Relaxed structures: I4/mmm In(101) on R-3 NiTiO3(0001)

7 cells of In(101) on 3 of NiTiO3(0001), with [3-1-3] along [10-10]; the film is strained by −0.7% and −1.3% in the plane and +1.8% along its normal. The learned potential PET-MAD placed the film on the substrate, for up to three pairs of terminations. DFT then relaxed up to 6 Å on each side of the interface, with the rest of the substrate held and the rest of the film rigid, and the same atoms of each slab alone.

The strained slab of I4/mmm In(101) alone (In35), relaxed in r2SCAN+rVV10:
35
Lattice="7.5276 4.3461 0 -7.5276 4.3461 0 0 0 24" pbc="T T F"
In 0.278 2.055 6.649
In 3.505 2.676 6.649
In -5.098 3.918 6.649
In -1.872 4.539 6.649
In 1.354 5.16 6.649
In 4.58 5.78 6.649
In -0.797 7.643 6.649
In -1.38 2.642 9.332
In 1.846 3.263 9.332
In 5.072 3.883 9.332
In -6.757 4.504 9.332
In -3.531 5.125 9.332
In -0.305 5.746 9.332
In 2.921 6.367 9.332
In -0.984 0.767 11.993
In 2.242 1.387 11.993
In -3.135 3.25 11.993
In 0.091 3.871 11.993
In 3.318 4.492 11.993
In -2.059 6.355 11.993
In 1.167 6.975 11.993
In 0.442 2 14.662
In 3.668 2.621 14.662
In -4.934 3.863 14.662
In -1.708 4.484 14.662
In 1.518 5.104 14.662
In 4.744 5.725 14.662
In -0.633 7.588 14.662
In -1.365 2.627 17.385
In 1.861 3.248 17.385
In 5.087 3.868 17.385
In -6.742 4.489 17.385
In -3.516 5.11 17.385
In -0.29 5.731 17.385
In 2.936 6.352 17.385
